Relaxed structures: amorphous Ge23S77

A learned potential made each cell by melting and quenching, and set its density. DFT then relaxed only the atoms.

A cell of the glass (Ge18S61), relaxed in r2SCAN-D3:
79
Lattice="13.4067 0 0 0 13.4067 0 0 0 13.4067" pbc="T T T"
S 11.234 1.821 0.463
S 4.555 9.629 0.804
Ge 12.586 3.569 0.856
S 3.059 5.972 0.948
S 11.457 5.507 0.971
S 7.98 3.682 1.266
Ge 5.988 11.245 1.323
S 1.811 12.103 1.313
Ge 9.317 12.003 1.622
S 12.144 10.228 1.748
S 1.869 2.057 1.933
Ge 9.612 2.277 1.93
S 7.9 10.304 1.967
Ge 2.923 10.342 2.128
S 1.696 8.482 2.216
S 8.404 5.361 2.354
S 8.437 0.447 2.496
S 0.484 3.402 2.664
S 11.216 11.784 2.77
S 5.019 12.526 2.911
Ge 3.955 5.901 3.038
Ge 13.296 9.161 3.349
S 5.08 4.01 3.449
S 5.622 7.368 3.355
S 10.517 3.33 3.706
Ge 6.7 5.485 3.848
S 11.935 7.505 3.993
S 3.952 11.104 3.971
S 11.242 1.64 4.642
S 2.348 6.288 4.597
S 0.613 10.289 5.116
S 7.49 2.048 5.245
S 2.237 4.505 5.571
S 12.585 7.119 5.911
S 7.345 5.643 5.984
Ge 9.514 1.527 6.082
S 10.693 10.222 6.367
Ge 12.679 9.238 6.581
Ge 6.939 3.607 6.761
S 8.999 12.992 7.025
S 12.72 13.252 6.996
S 10.087 3.119 7.522
Ge 3.405 4.672 7.503
Ge 10.923 12.059 7.617
S 4.966 3.064 7.66
S 4.141 6.77 7.843
S 0.367 3.133 7.978
S 8.288 3.215 8.505
S 9.928 7.963 8.471
Ge 0.452 0.956 8.606
S 0.017 9.293 8.649
S 2.569 0.28 8.719
S 1.865 4.025 9.08
S 9.663 6.155 9.36
Ge 11.377 9.33 9.632
S 10.772 11.496 9.76
S 7.631 6.22 9.967
S 4.234 6.834 9.994
S 8.137 0.504 10.376
S 7.627 10.289 10.462
S 4.423 8.757 10.58
S 13.273 0.623 10.734
Ge 2.028 0.11 10.883
S 6.332 9.037 11.45
S 6.734 3.303 11.453
S 2.329 11.39 11.505
S 12.549 6.959 11.64
S 8.445 2.053 11.683
S 7.468 5.196 11.725
S 11.789 8.886 11.774
Ge 7.867 12.153 11.794
S 3.402 1.337 12.159
S 11.056 5.754 12.364
S 0.508 3.746 12.483
S 9.846 12.086 12.88
S 0.965 11.278 13.038
S 6.124 12.688 13.037
Ge 2.382 2.925 13.331
S 4.009 4.479 13.311

A cell of the glass (Ge18S61), relaxed in r2SCAN-D3:
79
Lattice="13.4067 0 0 0 13.4067 0 0 0 13.4067" pbc="T T T"
Ge 2.247 1.071 0.314
S 11.933 0.313 0.42
S 2.268 5.037 0.386
S 1.923 12.266 0.522
S 7.7 13.163 0.456
S 6.519 5.001 0.58
S 4.365 1.73 0.652
S 10.197 4.909 0.984
S 2.617 8.968 0.966
Ge 6.482 8.02 1.494
S 0.809 8.235 1.52
S 0.851 2.056 1.724
S 5.287 6.152 1.772
S 8.407 0.542 2.234
Ge 1.838 3.959 2.327
S 8.532 7.906 2.314
S 4.964 0.837 2.369
S 5.731 9.896 2.417
S 13.204 9.812 2.501
Ge 1.155 11.586 2.539
Ge 11.679 0.304 2.69
Ge 9.034 5.781 2.752
Ge 3.649 9.334 2.931
S 9.747 12.623 3.074
S 11.256 2.345 3.556
S 3.719 3.628 3.604
S 7.58 4.241 3.637
S 0.334 4.978 3.614
S 3.716 1.625 3.867
S 2.852 11.154 3.937
S 13.29 12.777 3.921
S 3.424 7.422 4.068
S 10.628 6.2 4.276
Ge 12.898 3.265 4.797
S 8.494 3.459 5.303
S 10.533 9.596 5.313
S 7.455 7.573 5.847
Ge 9.695 7.571 5.753
S 0.956 1.994 5.919
Ge 3.573 8.07 6.198
S 4.766 9.928 6.418
S 11.956 4.163 6.623
S 1.451 8.405 6.739
S 7.584 4.142 7.028
Ge 6.751 9.204 7.212
S 4.433 6.319 7.27
Ge 9.937 10.354 7.296
S 7.842 11.144 7.284
S 5.958 2.926 7.379
Ge 0.092 2.995 7.735
S 10.62 7.062 7.73
S 11.337 11.99 7.886
S 6.548 1.253 8.44
S 9.701 8.612 8.716
S 2 11.323 8.725
Ge 1.633 9.122 8.831
S 1.493 4.138 9.069
S 12.732 1.596 9.297
Ge 4.717 7.207 9.3
S 6.372 8.681 9.355
S 12.984 8.872 9.661
S 10.955 12.003 9.912
S 2.843 7.915 10.271
S 5.936 1.484 10.393
S 5.264 5.455 10.581
S 1.354 11.79 10.621
Ge 0.659 2.79 10.651
Ge 12.732 10.826 10.673
S 8.798 5.644 11.427
S 2.371 1.672 11.547
S 7.476 2.215 11.558
Ge 6.728 6.231 12.092
S 8.604 0.616 12.206
S 12.845 3.736 12.275
S 6.503 8.353 12.682
S 12.28 10.466 12.842
S 0.46 5.415 12.875
S 10.002 6.342 12.939
S 10.963 11.99 13.253

A cell of the glass (Ge19S62), relaxed in r2SCAN-D3:
81
Lattice="13.5167 0 0 0 13.5167 0 0 0 13.5167" pbc="T T T"
S 1.301 6.839 0.079
S 3.25 9.881 0.274
S 12.221 9.434 0.361
Ge 11.919 1.181 0.454
S 5.118 1.757 0.487
S 0.655 1.021 0.602
S 8.436 0.908 1.054
S 0.695 12.516 1.065
S 11.366 3.21 1.163
Ge 10.633 8.021 1.167
Ge 9.127 3.056 1.329
S 2.397 5.618 1.303
Ge 0.019 8.047 1.484
S 4.734 10.069 1.738
S 11.162 12.972 1.726
S 0.938 4.198 1.854
S 5.944 6.072 2.143
S 8.903 8.81 2.379
S 11.981 6.816 2.499
S 3.935 11.767 2.613
S 12.956 12.519 2.666
S 1.255 9.379 2.853
S 3.352 1.907 3.043
S 8.757 3.808 3.381
Ge 7.486 5.726 3.491
S 5.187 2.605 3.749
S 2.692 8.125 3.704
S 0.977 4.114 3.866
S 8.985 7.46 3.911
S 1.819 2.198 4.293
S 7.035 12.791 4.325
Ge 5.08 11.776 4.568
Ge 5.855 1.007 5.17
S 5.177 9.649 5.312
S 3.171 9.204 5.393
S 7.162 5.788 5.803
S 4.092 13.273 5.864
S 11.636 1.536 6.215
S 11.11 5.117 6.355
S 7.148 2.049 6.606
S 3.932 4.005 6.57
S 12.131 11.467 6.651
Ge 6.17 4.084 6.758
S 0.416 7.787 7.106
Ge 11.909 3.34 7.521
S 0.577 3.813 7.746
Ge 11.889 13.426 7.731
S 10.514 6.481 7.753
S 8.843 9.716 7.783
S 1.995 8.478 8.331
Ge 10.753 10.748 8.268
Ge 12.342 7.487 8.674
Ge 4.104 3.814 8.783
S 1.762 10.279 8.948
S 6.214 4.471 8.987
S 10.15 12.784 8.985
S 0.031 0.409 9.128
S 3.703 1.625 9.055
S 5.934 10.54 9.344
S 10.875 3.039 9.453
Ge 0.773 4.592 9.804
S 11.796 9.397 9.756
Ge 7.973 9.737 9.872
S 2.892 5.246 10.002
Ge 12.416 1.78 10.502
S 13.069 6.356 10.46
S 7.913 7.579 10.577
S 6.871 1.036 10.985
Ge 4.632 1.078 10.983
S 0.473 3.059 11.421
Ge 5.29 11.057 11.385
S 8.722 11.207 11.412
S 3.716 12.616 11.515
S 11.16 0.636 11.938
S 4.214 9.204 12.146
S 3.982 2.568 12.493
S 7.986 7.439 12.617
S 7.127 11.093 12.717
Ge 7.124 1.87 13.045
S 8.064 3.88 13.057
S 9.84 6.633 13.095

A cell of the glass (Ge18S61), relaxed in r2SCAN-D3:
79
Lattice="13.4067 0 0 0 13.4067 0 0 0 13.4067" pbc="T T T"
Ge 6.748 5.802 0.047
Ge 6.475 13.343 0.053
Ge 1.434 0.11 0.24
S 2.218 7.898 0.236
S 4.604 5.595 0.705
Ge 10.596 7.941 0.66
Ge 0.365 8.985 0.995
S 6.244 11.458 1.353
S 2.483 1.659 1.47
S 5.964 1.737 1.506
S 13.219 12.49 1.501
S 9.112 9.228 1.7
S 7.988 5.766 1.936
S 11.837 6.544 1.918
S 2.964 11.382 1.884
S 1.026 2.999 2.047
S 5.465 8.378 2.252
S 0.946 10.975 2.313
Ge 7.607 7.828 2.618
S 13.09 7.89 2.835
S 6.779 11.81 3.326
S 3.646 4.495 3.645
S 0.516 2.616 4.002
Ge 5.492 8.943 4.419
S 11.531 11.111 4.504
S 5.236 11.179 4.538
S 7.553 8.155 4.846
S 5.3 4.547 4.869
Ge 2.477 3.153 4.985
S 12.033 13.061 4.964
S 10.302 0.742 5.116
S 3.637 1.287 5.309
S 3.696 8.039 5.422
S 10.666 8.125 6.329
Ge 10.525 10.361 6.377
S 8.482 11.241 6.565
S 2.755 11.526 6.554
S 2.233 4.404 6.827
Ge 4.444 4.647 6.97
S 10.049 1.153 7.121
S 12.558 8.033 7.155
Ge 4.089 1.293 7.494
S 0.896 11.477 7.453
Ge 4.142 8.08 7.613
S 5.6 13.117 7.876
Ge 9.54 12.563 8.023
S 5.343 2.999 8.164
S 11.38 11.274 8.225
Ge 4.274 11.391 8.225
S 5.169 6.263 8.302
S 5.612 9.615 8.271
S 11.163 4.689 8.593
S 2.163 1.41 8.662
S 2.131 8.248 8.7
S 12.254 7.749 9.173
Ge 1.512 12.762 9.181
S 8.394 6.289 9.408
S 12.66 5.752 9.511
S 9.514 4.614 9.812
S 8.628 13.181 9.891
S 3.158 11.6 10.121
S 9.337 9.55 10.34
S 2.489 7.193 10.399
S 13.234 12.947 10.679
Ge 8.634 7.627 11.218
Ge 8.436 11.382 11.284
S 5.339 0.965 11.731
S 6.354 11.318 11.822
S 0.533 1.078 11.858
S 3.083 8.55 11.933
S 7.349 3.991 12.372
S 10.174 6.537 12.414
S 6.746 7.763 12.371
S 3.898 4.227 12.742
Ge 5.552 2.738 12.997
S 9.661 12.041 13.05
S 12.038 9.461 13.158
S 8.699 0.427 13.32
S 2.856 11.801 13.294

A cell of the glass (Ge18S61), relaxed in r2SCAN-D3:
79
Lattice="13.4067 0 0 0 13.4067 0 0 0 13.4067" pbc="T T T"
S 10.048 1.522 0.387
S 9.29 10.078 0.555
S 8.998 3.182 0.912
S 12.964 13.28 1.083
S 8.833 0.054 1.208
S 0.986 1.382 1.316
S 7.661 9.111 1.331
Ge 0.037 6.868 1.474
S 1.632 10.845 1.451
S 12.11 8.585 1.928
S 12.459 4.938 2.109
S 2.155 7.182 2.127
S 0.022 11.853 2.396
S 2.414 3.782 2.714
S 9.193 3.096 2.975
Ge 2.134 9.284 2.951
Ge 8.464 0.952 3.248
S 4.239 9.609 3.588
S 6.29 0.703 3.736
Ge 0.36 4.093 3.652
S 3.753 4.942 3.782
S 5.054 3.303 4.242
S 12.822 2.189 4.304
S 3.202 13.157 4.332
S 8.657 6.559 4.634
S 0.626 9.299 4.576
S 6.677 6.515 5.1
Ge 4.11 11.253 5.124
S 9.208 13.313 5.098
S 0.448 5.493 5.392
S 1.394 13.17 5.492
Ge 7.057 13.234 5.692
S 0.786 1.628 5.82
Ge 6.347 4.375 5.771
S 8.348 3.46 5.945
Ge 2.58 5.445 5.86
S 10.851 8.66 5.915
S 6.185 11.208 5.931
S 3.543 7.346 6.359
Ge 1.874 8.866 6.362
Ge 9.638 6.954 6.646
S 2.987 10.668 6.975
S 3.273 3.766 7.129
S 12.463 11.484 7.326
S 6.318 1.009 7.454
S 10.82 5.267 7.543
Ge 12.084 9.307 7.64
S 5.087 4.558 7.667
Ge 8.095 2.302 7.853
S 0.568 8.133 7.969
S 8.463 11.347 8.099
S 8.193 7.215 8.314
S 9.957 1.272 8.37
Ge 9.223 5.384 9.117
S 0.111 11.727 9.078
Ge 9.014 12.869 9.423
S 7.708 3.78 9.494
S 11.067 9.112 9.589
S 12.818 3.785 9.928
S 4.28 11.97 10.043
S 3.72 9.98 10.182
S 0.462 2.17 10.39
Ge 11.919 10.982 10.487
S 7.427 0.396 10.797
S 10.316 5.612 11.089
S 7.175 10.004 11.14
S 10.459 12.482 11.13
S 11.058 3.731 11.197
Ge 6.216 12.008 11.205
S 1.923 2.787 11.846
S 3.079 9.551 12.069
S 13.124 10.533 12.305
S 9.956 8.821 12.454
S 13.271 6.873 12.663
S 2.242 1.22 13.072
S 4.523 8.415 13.068
Ge 12.092 8.728 13.098
Ge 6.22 9.865 13.165
S 5.617 11.983 13.384

A cell of the glass (Ge19S62), relaxed in r2SCAN-D3:
81
Lattice="13.5167 0 0 0 13.5167 0 0 0 13.5167" pbc="T T T"
S 8.372 7.652 0.285
S 6.29 3.268 0.811
Ge 10.026 6.221 0.839
S 5.483 9.876 0.972
Ge 9.779 9.135 1.18
S 9.278 1.357 1.291
S 4.771 0.069 1.536
S 0.816 0.57 1.526
S 10.529 2.92 1.726
S 4.111 5.634 1.711
S 6.11 4.988 1.828
S 11.273 7.67 1.994
S 2.329 10.724 2.117
Ge 4.44 11.423 2.225
S 9.422 4.57 2.265
S 8.739 10.365 2.726
Ge 6.638 9.577 2.869
Ge 1.01 12.342 2.902
S 5.388 1.044 3.197
S 12.615 11.243 3.234
S 6.723 7.535 3.849
S 3.671 2.117 3.918
Ge 3.875 5.539 3.927
S 5.519 11.037 4.146
S 13.178 3.339 4.152
S 1.781 5.8 4.775
S 4.633 3.622 4.897
S 4.982 7.279 4.917
S 1.456 12.865 5.029
S 11.454 4.033 5.096
S 1.239 3.868 5.341
Ge 13.497 11.2 5.292
S 10.258 2.411 5.504
S 1.013 9.242 5.642
S 4.429 0.341 6.775
S 12.118 11.592 6.988
S 11.31 9.701 7.157
S 12.961 6.423 7.263
Ge 13.267 8.629 7.356
S 6.112 13.026 7.567
Ge 10.338 2.344 7.749
S 6.955 9.487 7.76
S 9.755 5.869 7.875
S 3.347 10.769 8.054
S 3.671 7.088 8.348
S 12.384 1.792 8.495
S 3.049 3.417 8.453
Ge 5.504 11.033 8.455
Ge 3.449 1.22 8.611
S 9.28 4.078 8.745
S 9.227 0.682 8.782
S 11.528 6.434 8.77
Ge 2.746 8.941 9.209
S 1.551 0.211 9.28
S 0.544 9.178 9.365
Ge 11.154 0.567 9.916
Ge 7.272 9.237 9.967
S 4.679 0.728 10.411
S 0.889 5.48 10.411
Ge 4.549 6.93 10.406
S 11.765 11.985 10.378
Ge 2.575 4.01 10.572
S 6.759 7.159 10.62
S 9.402 9.314 10.611
S 5.981 10.908 10.636
Ge 2.598 0.592 11.209
S 3.391 8.613 11.318
S 4.377 4.984 11.468
S 7.568 2.33 11.572
Ge 10.045 11.213 11.63
S 11.239 1.713 11.827
S 8.403 12.654 12.005
S 1.977 2.514 12.139
S 0.627 6.022 12.384
S 10.908 5.351 12.5
Ge 9.237 1.157 12.562
S 2.34 12.412 12.618
S 7.462 3.995 12.693
S 12.765 4.732 13.172
S 11.104 10.472 13.448
S 0.492 12.944 13.36
